Relaxed structures: Fm-3m Xe(111) on Fm-3m KF(100)

7 cells of Xe(111) on 8 of KF(100), with [1-21] along [011]; the film is strained by −0.5% and −1.5% in the plane and +0.6% along its normal. The learned potential PET-MAD placed the film on the substrate, for up to three pairs of terminations. DFT then relaxed up to 6 Å on each side of the interface, with the rest of the substrate held and the rest of the film rigid, and the same atoms of each slab alone.

The interface (F56K56Xe42), relaxed in r2SCAN+rVV10:
154
Lattice="-7.4622 0 0 -3.7311 -14.9244 0 0 0 51.2" pbc="T T F"
K -7.462 -11.194 6.744
K -3.731 -11.194 6.744
K -7.462 -7.463 6.744
K -3.731 -7.463 6.744
K -7.462 -3.731 6.744
K -3.731 -3.731 6.744
K -3.731 0 6.744
K 0 0 6.744
F -9.328 -13.06 6.767
F -5.597 -13.06 6.767
F -9.328 -9.329 6.767
F -5.597 -9.329 6.767
F -5.597 -5.598 6.767
F -1.866 -5.598 6.767
F -5.597 -1.867 6.767
F -1.866 -1.867 6.767
F -11.19 -14.919 9.378
F -7.459 -14.919 9.378
K -9.319 -13.051 9.391
K -5.588 -13.051 9.391
F -7.459 -11.188 9.378
F -3.727 -11.188 9.378
K -9.319 -9.32 9.391
K -5.588 -9.32 9.391
F -7.459 -7.457 9.378
F -3.727 -7.457 9.378
K -5.588 -5.589 9.391
K -1.857 -5.589 9.391
F -7.459 -3.726 9.378
F -3.728 -3.726 9.378
K -5.588 -1.858 9.391
K -1.857 -1.858 9.391
F -9.328 -13.059 12.034
F -5.597 -13.059 12.034
K -7.462 -11.193 12.034
K -3.731 -11.193 12.034
F -9.328 -9.328 12.034
F -5.597 -9.328 12.034
K -7.462 -7.462 12.034
K -3.731 -7.462 12.034
F -5.597 -5.597 12.034
F -1.866 -5.597 12.034
K -7.462 -3.731 12.034
K -3.731 -3.731 12.034
F -5.597 -1.866 12.034
F -1.866 -1.866 12.034
K -3.731 0 12.034
K 0 0 12.034
K -9.328 -13.059 14.673
K -5.597 -13.059 14.673
F -7.462 -11.193 14.673
F -3.731 -11.193 14.673
K -9.328 -9.328 14.673
K -5.597 -9.328 14.673
F -7.462 -7.462 14.673
F -3.731 -7.462 14.673
K -5.597 -5.597 14.673
K -1.866 -5.597 14.673
F -7.462 -3.731 14.673
F -3.731 -3.731 14.673
K -5.597 -1.866 14.673
K -1.866 -1.866 14.673
F -3.731 0 14.673
F 0 0 14.673
F -9.328 -13.059 17.311
F -5.597 -13.059 17.311
K -7.462 -11.193 17.311
K -3.731 -11.193 17.311
F -9.328 -9.328 17.311
F -5.597 -9.328 17.311
K -7.462 -7.462 17.311
K -3.731 -7.462 17.311
F -5.597 -5.597 17.311
F -1.866 -5.597 17.311
K -7.462 -3.731 17.311
K -3.731 -3.731 17.311
F -5.597 -1.866 17.311
F -1.866 -1.866 17.311
K -3.731 0 17.311
K 0 0 17.311
K -9.326 -13.059 19.963
K -5.593 -13.059 19.962
F -7.46 -11.193 19.974
F -3.728 -11.193 19.975
K -9.325 -9.327 19.962
K -5.594 -9.328 19.962
F -7.459 -7.462 19.976
F -3.728 -7.462 19.974
K -5.595 -5.596 19.963
K -1.862 -5.596 19.962
F -7.459 -3.731 19.979
F -3.728 -3.73 19.972
K -5.596 -1.865 19.963
K -1.861 -1.865 19.963
F -7.459 0.001 19.979
F -3.728 0 19.972
K -11.188 -14.922 22.623
F -9.323 -13.059 22.587
F -5.592 -13.059 22.586
K -7.456 -11.196 22.609
K -3.724 -11.19 22.613
F -9.322 -9.327 22.587
F -5.591 -9.328 22.586
K -7.455 -7.465 22.614
K -3.725 -7.46 22.608
F -5.592 -5.597 22.587
F -1.86 -5.595 22.586
K -7.456 -3.733 22.622
K -3.725 -3.73 22.602
F -5.593 -1.865 22.587
F -1.86 -1.865 22.587
K -3.725 -0.001 22.603
Xe -4.472 -12.513 26.32
Xe -8.174 -6.099 26.323
Xe -0.728 -1.853 26.274
Xe -8.214 -14.621 26.399
Xe -8.208 -10.358 26.386
Xe -4.451 -8.239 26.394
Xe -4.421 -3.969 26.412
Xe -10.654 -14.631 29.981
Xe -6.91 -12.482 30.001
Xe -3.185 -10.376 30.006
Xe -6.912 -8.223 30
Xe -3.171 -6.101 29.995
Xe -6.907 -3.969 29.986
Xe -3.173 -1.823 30
Xe -5.644 -14.616 33.56
Xe -9.375 -12.484 33.56
Xe -5.644 -10.352 33.56
Xe -9.375 -8.22 33.56
Xe -5.644 -6.088 33.56
Xe -1.913 -3.956 33.56
Xe -5.644 -1.824 33.56
Xe -8.131 -14.616 37.116
Xe -4.4 -12.484 37.116
Xe -8.131 -10.352 37.116
Xe -4.4 -8.22 37.116
Xe -8.131 -6.088 37.116
Xe -4.4 -3.956 37.116
Xe -0.669 -1.824 37.116
Xe -10.614 -14.621 40.74
Xe -6.883 -12.489 40.74
Xe -3.152 -10.357 40.74
Xe -6.883 -8.225 40.74
Xe -3.152 -6.093 40.74
Xe -6.883 -3.961 40.74
Xe -3.152 -1.829 40.74
Xe -5.65 -14.618 44.364
Xe -9.381 -12.486 44.364
Xe -5.65 -10.354 44.364
Xe -9.382 -8.221 44.364
Xe -5.65 -6.089 44.364
Xe -1.919 -3.957 44.364
Xe -5.65 -1.825 44.364

The strained slab of Fm-3m Xe(111) alone (Xe42), relaxed in r2SCAN+rVV10:
42
Lattice="-7.4622 0 0 -3.7311 -14.9244 0 0 0 32" pbc="T T F"
Xe -8.133 -14.632 6.985
Xe -4.402 -12.492 6.985
Xe -8.14 -10.36 6.989
Xe -4.415 -8.229 6.997
Xe -8.15 -6.095 6.991
Xe -4.409 -3.973 7.001
Xe -0.674 -1.832 6.993
Xe -10.609 -14.61 10.595
Xe -6.879 -12.484 10.601
Xe -3.149 -10.351 10.611
Xe -6.888 -8.213 10.6
Xe -3.157 -6.085 10.613
Xe -6.888 -3.948 10.595
Xe -3.151 -1.821 10.607
Xe -5.608 -14.614 14.211
Xe -9.339 -12.482 14.211
Xe -5.608 -10.35 14.211
Xe -9.339 -8.218 14.211
Xe -5.608 -6.086 14.211
Xe -1.877 -3.954 14.211
Xe -5.608 -1.821 14.211
Xe -8.096 -14.614 17.767
Xe -4.365 -12.482 17.767
Xe -8.096 -10.35 17.767
Xe -4.365 -8.218 17.767
Xe -8.096 -6.086 17.767
Xe -4.365 -3.954 17.767
Xe -0.633 -1.821 17.767
Xe -10.578 -14.619 21.391
Xe -6.847 -12.486 21.391
Xe -3.116 -10.354 21.391
Xe -6.847 -8.222 21.391
Xe -3.116 -6.09 21.391
Xe -6.847 -3.958 21.391
Xe -3.116 -1.826 21.391
Xe -5.615 -14.615 25.015
Xe -9.346 -12.483 25.015
Xe -5.615 -10.351 25.015
Xe -9.346 -8.219 25.015
Xe -5.615 -6.087 25.015
Xe -1.884 -3.955 25.015
Xe -5.615 -1.823 25.015
